Relaxed crystal structures

Ca5Y2O8 (C2/m), relaxed in r2SCAN:
{"group": "C2/m", "cell": {"a": 11.788, "b": 6.81, "c": 5.878, "beta": 110.49}, "sites": [["Ca", "2b", 0, 0.5, 0], ["Ca", "4e", 0.25, 0.25, 0], ["Ca", "4h", 0, 0.2439, 0.5], ["Y", "4i", 0.2408, 0, 0.4779], ["O", "4i", 0.1349, 0, 0.7203], ["O", "8j", 0.1372, 0.271, 0.2759], ["O", "4i", 0.3714, 0, 0.2474]]}

Ca5Sc2O8 (C2/m), relaxed in r2SCAN:
{"group": "C2/m", "cell": {"a": 11.564, "b": 6.538, "c": 5.757, "beta": 109.29}, "sites": [["Ca", "2b", 0, 0.5, 0], ["Ca", "4e", 0.25, 0.25, 0], ["Ca", "4h", 0, 0.2425, 0.5], ["Sc", "4i", 0.2458, 0, 0.493], ["O", "4i", 0.1402, 0, 0.7134], ["O", "8j", 0.1427, 0.2676, 0.2864], ["O", "4i", 0.3706, 0, 0.2536]]}

Ca5Sc2O8 (C2/m), relaxed in PBE0:
{"group": "C2/m", "cell": {"a": 11.568, "b": 6.536, "c": 5.76, "beta": 109.3}, "sites": [["Ca", "2b", 0, 0.5, 0], ["Ca", "4e", 0.25, 0.25, 0], ["Ca", "4h", 0, 0.2424, 0.5], ["Sc", "4i", 0.246, 0, 0.4937], ["O", "4i", 0.1403, 0, 0.7126], ["O", "8j", 0.143, 0.2679, 0.287], ["O", "4i", 0.3704, 0, 0.2535]]}

Ca7Sc2O10 (P-1), relaxed in r2SCAN:
{"group": "P-1", "cell": {"a": 5.802, "b": 6.669, "c": 7.373, "alpha": 76.26, "beta": 82.48, "gamma": 106.98}, "sites": [["Sc", "2i", 0.6096, 0.7052, 0.8052], ["Ca", "2i", 0.1943, 0.3874, 0.614], ["Ca", "2i", 0.8008, 0.0977, 0.3902], ["Ca", "2i", 0.403, 0.8058, 0.1955], ["Ca", "1c", 0, 0.5, 0], ["O", "2i", 0.3455, 0.8299, 0.8881], ["O", "2i", 0.3353, 0.3837, 0.9046], ["O", "2i", 0.1255, 0.9712, 0.3066], ["O", "2i", 0.8898, 0.5552, 0.702], ["O", "2i", 0.5074, 0.7406, 0.515]]}

Ca7In2O10 (P-1), relaxed in r2SCAN:
{"group": "P-1", "cell": {"a": 5.828, "b": 6.705, "c": 7.464, "alpha": 76.55, "beta": 82.32, "gamma": 107.01}, "sites": [["In", "2i", 0.6154, 0.7072, 0.8016], ["Ca", "2i", 0.1951, 0.3885, 0.6124], ["Ca", "2i", 0.7994, 0.0973, 0.3892], ["Ca", "2i", 0.4039, 0.8068, 0.1932], ["Ca", "1c", 0, 0.5, 0], ["O", "2i", 0.3351, 0.8343, 0.8912], ["O", "2i", 0.3305, 0.3819, 0.8987], ["O", "2i", 0.1174, 0.9613, 0.3123], ["O", "2i", 0.8942, 0.5543, 0.7012], ["O", "2i", 0.5049, 0.7431, 0.5057]]}

Ca7Sc2O10 (Cmcm), relaxed in r2SCAN:
{"group": "Cmcm", "cell": {"a": 3.257, "b": 11.002, "c": 27.718}, "sites": [["Ca", "8f", 0, 0.6369, 0.0266], ["Ca", "8f", 0, 0.9112, 0.0795], ["Ca", "8f", 0, 0.1834, 0.1329], ["Sc", "8f", 0, 0.4507, 0.1862], ["Ca", "4c", 0, 0.7078, 0.25], ["O", "4a", 0, 0, 0], ["O", "8f", 0, 0.2729, 0.0528], ["O", "8f", 0, 0.5441, 0.1074], ["O", "8f", 0, 0.831, 0.1583], ["O", "8f", 0, 0.0711, 0.1998], ["O", "4c", 0, 0.3576, 0.25]]}

Ca7Sc2O10 (C2/m), relaxed in r2SCAN:
{"group": "C2/m", "cell": {"a": 11.583, "b": 6.638, "c": 14.14, "beta": 106.01}, "sites": [["Ca", "4g", 0, 0.2417, 0], ["Ca", "4i", 0.6481, 0, 0.198], ["Ca", "8j", 0.399, 0.2501, 0.1993], ["Ca", "4i", 0.0514, 0, 0.3976], ["Ca", "8j", 0.2966, 0.2456, 0.3957], ["Sc", "4i", 0.2484, 0, 0.0025], ["Sc", "4i", 0.5493, 0, 0.3999], ["O", "4i", 0.924, 0, 0.0854], ["O", "8j", 0.2065, 0.2687, 0.0848], ["O", "4i", 0.4422, 0, 0.0975], ["O", "4i", 0.3746, 0, 0.3134], ["O", "8j", 0.0938, 0.2782, 0.3138], ["O", "4i", 0.8486, 0, 0.2989], ["O", "4i", 0.7431, 0, 0.4974], ["O", "4h", 0, 0.2676, 0.5]]}
